Relaxed crystal structures

TmPt7Sb2 (I4/mmm), relaxed in r2SCAN:
{"group": "I4/mmm", "cell": {"a": 4.014, "c": 22.725}, "sites": [["Tm", "2a", 0, 0, 0], ["Pt", "2b", 0, 0, 0.5], ["Pt", "4d", 0, 0.5, 0.25], ["Pt", "8g", 0, 0.5, 0.0912], ["Sb", "4e", 0, 0, 0.3306]]}

Pt7CdSi2 (I4/mmm), relaxed in r2SCAN:
{"group": "I4/mmm", "cell": {"a": 3.984, "c": 19.797}, "sites": [["Pt", "2a", 0, 0, 0], ["Pt", "4d", 0, 0.5, 0.25], ["Pt", "8g", 0, 0.5, 0.1062], ["Cd", "2b", 0, 0, 0.5], ["Si", "4e", 0, 0, 0.1753]]}

Pt7CdSb2 (I4/mmm), relaxed in r2SCAN:
{"group": "I4/mmm", "cell": {"a": 3.974, "c": 22.83}, "sites": [["Pt", "2a", 0, 0, 0], ["Pt", "4d", 0, 0.5, 0.25], ["Pt", "8g", 0, 0.5, 0.0903], ["Cd", "2b", 0, 0, 0.5], ["Sb", "4e", 0, 0, 0.1689]]}

YPt7Ge2 (I4/mmm), relaxed in r2SCAN:
{"group": "I4/mmm", "cell": {"a": 4.06, "c": 20.427}, "sites": [["Y", "2a", 0, 0, 0], ["Pt", "2b", 0, 0, 0.5], ["Pt", "4d", 0, 0.5, 0.25], ["Pt", "8g", 0, 0.5, 0.1035], ["Ge", "4e", 0, 0, 0.3249]]}

HoPt7Si2 (I4/mmm), relaxed in r2SCAN:
{"group": "I4/mmm", "cell": {"a": 4.005, "c": 20.033}, "sites": [["Ho", "2a", 0, 0, 0], ["Pt", "2b", 0, 0, 0.5], ["Pt", "4d", 0, 0.5, 0.25], ["Pt", "8g", 0, 0.5, 0.1068], ["Si", "4e", 0, 0, 0.324]]}

TmPt7Sn2 (I4/mmm), relaxed in r2SCAN:
{"group": "I4/mmm", "cell": {"a": 4.013, "c": 22.733}, "sites": [["Tm", "2a", 0, 0, 0], ["Pt", "2b", 0, 0, 0.5], ["Pt", "4d", 0, 0.5, 0.25], ["Pt", "8g", 0, 0.5, 0.0909], ["Sn", "4e", 0, 0, 0.3292]]}
